Relaxed structures: P-3m1 TiTe2(0001) on P63/mmc Cd(0001)

4 cells of TiTe2(0001) on 7 of Cd(0001), with [2-1-10] along [5-4-10]; the film is strained by +4.3% and +4.3% in the plane and −5.0% along its normal. The learned potential PET-MAD placed the film on the substrate, for up to three pairs of terminations. DFT then relaxed up to 6 Å on each side of the interface, with the rest of the substrate held and the rest of the film rigid, and the same atoms of each slab alone.

The interface (35 Cd, 16 Te and 8 Ti atoms), relaxed in r2SCAN+rVV10:
59
Lattice="-1.4905 7.7446 0 -5.9618 -5.1631 0 0 0 38.4" pbc="T T F"
Cd -5.966 -1.722 7.352
Cd -2.986 -1.722 7.352
Cd -4.476 0.86 7.352
Cd -1.495 0.86 7.352
Cd -5.966 3.441 7.352
Cd -2.985 3.441 7.352
Cd -1.495 6.023 7.352
Cd -5.965 -3.441 10.165
Cd -4.474 -0.859 10.165
Cd -1.493 -0.859 10.165
Cd -5.965 1.722 10.165
Cd -2.984 1.722 10.165
Cd -4.474 4.304 10.165
Cd -1.493 4.304 10.165
Cd -5.962 -1.721 12.887
Cd -2.981 -1.721 12.887
Cd -4.471 0.86 12.887
Cd -1.49 0.861 12.887
Cd -5.962 3.442 12.887
Cd -2.981 3.442 12.887
Cd -1.49 6.024 12.887
Cd -4.439 4.284 15.64
Cd -4.441 -0.886 15.722
Cd -1.438 -0.888 15.738
Cd -5.923 1.716 15.696
Cd -2.916 1.694 15.676
Cd -1.438 4.291 15.691
Cd -5.922 -3.475 15.783
Cd -3.035 -1.702 18.533
Cd -4.523 0.89 18.494
Cd -3.027 3.472 18.465
Cd -6.005 -1.694 18.679
Cd -1.549 0.887 18.806
Cd -6.006 3.461 18.819
Cd -1.544 6.049 18.779
Te -4.755 -0.918 21.751
Te -1.752 1.646 21.778
Te -5.492 2.974 21.787
Te -2.487 5.547 21.762
Ti -5.482 -3.058 23.435
Ti -2.513 -0.493 23.422
Ti -6.231 0.789 23.429
Ti -3.241 3.391 23.404
Te -3.234 -2.622 25.019
Te -0.266 -0.038 25.021
Te -3.983 1.26 25.011
Te -1.011 3.838 25.029
Te -4.731 -0.882 28.256
Te -1.75 1.699 28.256
Te -5.476 2.99 28.256
Te -2.495 5.572 28.256
Ti -5.478 -3.049 29.886
Ti -2.498 -0.467 29.886
Ti -6.224 0.824 29.886
Ti -3.243 3.405 29.886
Te -3.24 -2.608 31.516
Te -0.259 -0.027 31.516
Te -3.985 1.264 31.516
Te -1.004 3.846 31.516

The strained slab of P-3m1 TiTe2(0001) alone (16 Te and 8 Ti atoms), relaxed in r2SCAN+rVV10:
24
Lattice="-1.4905 7.7446 0 -5.9618 -5.1631 0 0 0 23.04" pbc="T T F"
Te -4.746 -0.906 6.689
Te -1.764 1.677 6.687
Te -5.489 2.967 6.688
Te -2.51 5.549 6.687
Ti -5.499 -3.049 8.321
Ti -2.511 -0.463 8.321
Ti -6.237 0.826 8.32
Ti -3.261 3.413 8.322
Te -3.248 -2.609 9.939
Te -0.269 -0.029 9.941
Te -3.994 1.264 9.939
Te -1.012 3.844 9.94
Te -4.736 -0.887 13.024
Te -1.755 1.694 13.024
Te -5.481 2.985 13.024
Te -2.501 5.566 13.024
Ti -5.484 -3.054 14.655
Ti -2.503 -0.472 14.655
Ti -6.229 0.818 14.655
Ti -3.249 3.4 14.655
Te -3.246 -2.614 16.284
Te -0.265 -0.032 16.284
Te -3.991 1.259 16.284
Te -1.01 3.84 16.284
